Relaxed crystal structures

Sc16MnAl47 (I4/mmm), relaxed in r2SCAN:
{"group": "I4/mmm", "cell": {"a": 11.562, "c": 16.345}, "sites": [["Sc", "8i", 0.2536, 0, 0], ["Sc", "8j", 0.2501, 0.5, 0], ["Sc", "16n", 0, 0.2499, 0.25], ["Mn", "2a", 0, 0, 0], ["Al", "2b", 0, 0, 0.5], ["Al", "4c", 0, 0.5, 0], ["Al", "4d", 0, 0.5, 0.25], ["Al", "4e", 0, 0, 0.2503], ["Al", "8f", 0.25, 0.25, 0.25], ["Al", "8h", 0.2497, 0.2497, 0], ["Al", "16m", 0.123, 0.123, 0.1228], ["Al", "16m", 0.1248, 0.1248, 0.3749], ["Al", "32o", 0.1252, 0.3747, 0.1252]]}

Sc16MnAl47 (I4/mmm), no spin, relaxed in r2SCAN:
{"group": "I4/mmm", "cell": {"a": 11.531, "c": 16.343}, "sites": [["Sc", "8i", 0.2493, 0, 0], ["Sc", "8j", 0.2503, 0.5, 0], ["Sc", "16n", 0, 0.2502, 0.2502], ["Mn", "2a", 0, 0, 0], ["Al", "2b", 0, 0, 0.5], ["Al", "4c", 0, 0.5, 0], ["Al", "4d", 0, 0.5, 0.25], ["Al", "4e", 0, 0, 0.2505], ["Al", "8f", 0.25, 0.25, 0.25], ["Al", "8h", 0.2501, 0.2501, 0], ["Al", "16m", 0.119, 0.119, 0.1209], ["Al", "16m", 0.1247, 0.1247, 0.3751], ["Al", "32o", 0.1249, 0.3738, 0.1248]]}

Sc16MnAl47 (I4/mmm), relaxed in PBEsol:
{"group": "I4/mmm", "cell": {"a": 11.508, "c": 16.277}, "sites": [["Sc", "8i", 0.2532, 0, 0], ["Sc", "8j", 0.25, 0.5, 0], ["Sc", "16n", 0, 0.2498, 0.25], ["Mn", "2a", 0, 0, 0], ["Al", "2b", 0, 0, 0.5], ["Al", "4c", 0, 0.5, 0], ["Al", "4d", 0, 0.5, 0.25], ["Al", "4e", 0, 0, 0.2502], ["Al", "8f", 0.25, 0.25, 0.25], ["Al", "8h", 0.2497, 0.2497, 0], ["Al", "16m", 0.1206, 0.1206, 0.121], ["Al", "16m", 0.1248, 0.1248, 0.3749], ["Al", "32o", 0.1252, 0.3743, 0.1252]]}

Sc16Al47Si (I4/mmm), relaxed in r2SCAN:
{"group": "I4/mmm", "cell": {"a": 11.541, "c": 16.339}, "sites": [["Sc", "8i", 0.25, 0, 0], ["Sc", "8j", 0.2555, 0.5, 0], ["Sc", "16n", 0, 0.2501, 0.2501], ["Al", "2a", 0, 0, 0], ["Al", "4c", 0, 0.5, 0], ["Al", "4d", 0, 0.5, 0.25], ["Al", "4e", 0, 0, 0.25], ["Al", "8f", 0.25, 0.25, 0.25], ["Al", "8h", 0.2502, 0.2502, 0], ["Al", "16m", 0.1253, 0.1253, 0.125], ["Al", "16m", 0.125, 0.125, 0.3738], ["Al", "32o", 0.1247, 0.3749, 0.3753], ["Si", "2b", 0, 0, 0.5]]}

Al31Si (Pm-3m), no spin, relaxed in r2SCAN:
{"group": "Pm-3m", "cell": {"a": 7.972}, "sites": [["Si", "1a", 0, 0, 0], ["Al", "1b", 0.5, 0.5, 0.5], ["Al", "3c", 0, 0.5, 0.5], ["Al", "3d", 0.5, 0, 0], ["Al", "12i", 0, 0.2488, 0.2488], ["Al", "12j", 0.5, 0.2498, 0.2498]]}

Sc16RuAl47 (I4/mmm), relaxed in r2SCAN:
{"group": "I4/mmm", "cell": {"a": 11.548, "c": 16.334}, "sites": [["Sc", "8i", 0.2533, 0, 0], ["Sc", "8j", 0.25, 0.5, 0], ["Sc", "16n", 0, 0.2499, 0.2501], ["Ru", "2a", 0, 0, 0], ["Al", "2b", 0, 0, 0.5], ["Al", "4c", 0, 0.5, 0], ["Al", "4d", 0, 0.5, 0.25], ["Al", "4e", 0, 0, 0.2499], ["Al", "8f", 0.25, 0.25, 0.25], ["Al", "8h", 0.25, 0.25, 0], ["Al", "16m", 0.1194, 0.1194, 0.1199], ["Al", "16m", 0.1247, 0.1247, 0.375], ["Al", "32o", 0.1251, 0.3737, 0.1249]]}

CaSc16Al47 (I4/mmm), relaxed in r2SCAN:
{"group": "I4/mmm", "cell": {"a": 11.635, "c": 16.408}, "sites": [["Ca", "2a", 0, 0, 0], ["Sc", "8i", 0.2588, 0, 0], ["Sc", "8j", 0.2498, 0.5, 0], ["Sc", "16n", 0, 0.2501, 0.25], ["Al", "2b", 0, 0, 0.5], ["Al", "4c", 0, 0.5, 0], ["Al", "4d", 0, 0.5, 0.25], ["Al", "4e", 0, 0, 0.249], ["Al", "8f", 0.25, 0.25, 0.25], ["Al", "8h", 0.2494, 0.2494, 0], ["Al", "16m", 0.1246, 0.1246, 0.3749], ["Al", "16m", 0.1304, 0.1304, 0.127], ["Al", "32o", 0.1237, 0.3742, 0.3743]]}

Sc16MgAl47 (I4/mmm), relaxed in r2SCAN:
{"group": "I4/mmm", "cell": {"a": 11.58, "c": 16.371}, "sites": [["Sc", "8i", 0.2542, 0, 0], ["Sc", "8j", 0.2498, 0.5, 0], ["Sc", "16n", 0, 0.25, 0.2502], ["Mg", "2a", 0, 0, 0], ["Al", "2b", 0, 0, 0.5], ["Al", "4c", 0, 0.5, 0], ["Al", "4d", 0, 0.5, 0.25], ["Al", "4e", 0, 0, 0.2504], ["Al", "8f", 0.25, 0.25, 0.25], ["Al", "8h", 0.2497, 0.2497, 0], ["Al", "16m", 0.1247, 0.1247, 0.3751], ["Al", "16m", 0.1262, 0.1262, 0.1252], ["Al", "32o", 0.1247, 0.3747, 0.3747]]}

Sc16AgAl47 (I4/mmm), relaxed in r2SCAN:
{"group": "I4/mmm", "cell": {"a": 11.572, "c": 16.342}, "sites": [["Sc", "8i", 0.2548, 0, 0], ["Sc", "8j", 0.2497, 0.5, 0], ["Sc", "16n", 0, 0.2497, 0.2499], ["Ag", "2a", 0, 0, 0], ["Al", "2b", 0, 0, 0.5], ["Al", "4c", 0, 0.5, 0], ["Al", "4d", 0, 0.5, 0.25], ["Al", "4e", 0, 0, 0.2507], ["Al", "8f", 0.25, 0.25, 0.25], ["Al", "8h", 0.2496, 0.2496, 0], ["Al", "16m", 0.1244, 0.1244, 0.1237], ["Al", "16m", 0.1247, 0.1247, 0.375], ["Al", "32o", 0.1251, 0.3748, 0.3748]]}

Sc16CrAl47 (I4/mmm), relaxed in r2SCAN:
{"group": "I4/mmm", "cell": {"a": 11.564, "c": 16.361}, "sites": [["Sc", "8i", 0.2538, 0, 0], ["Sc", "8j", 0.2499, 0.5, 0], ["Sc", "16n", 0, 0.25, 0.2502], ["Cr", "2a", 0, 0, 0], ["Al", "2b", 0, 0, 0.5], ["Al", "4c", 0, 0.5, 0], ["Al", "4d", 0, 0.5, 0.25], ["Al", "4e", 0, 0, 0.2504], ["Al", "8f", 0.25, 0.25, 0.25], ["Al", "8h", 0.2495, 0.2495, 0], ["Al", "16m", 0.123, 0.123, 0.1231], ["Al", "16m", 0.1248, 0.1248, 0.375], ["Al", "32o", 0.1251, 0.3746, 0.1251]]}

Sc16RhAl47 (I4/mmm), relaxed in r2SCAN:
{"group": "I4/mmm", "cell": {"a": 11.553, "c": 16.315}, "sites": [["Sc", "8i", 0.2549, 0, 0], ["Sc", "8j", 0.2499, 0.5, 0], ["Sc", "16n", 0, 0.2495, 0.2497], ["Rh", "2a", 0, 0, 0], ["Al", "2b", 0, 0, 0.5], ["Al", "4c", 0, 0.5, 0], ["Al", "4d", 0, 0.5, 0.25], ["Al", "4e", 0, 0, 0.25], ["Al", "8f", 0.25, 0.25, 0.25], ["Al", "8h", 0.2498, 0.2498, 0], ["Al", "16m", 0.12, 0.12, 0.1197], ["Al", "16m", 0.1247, 0.1247, 0.3748], ["Al", "32o", 0.1252, 0.3741, 0.125]]}
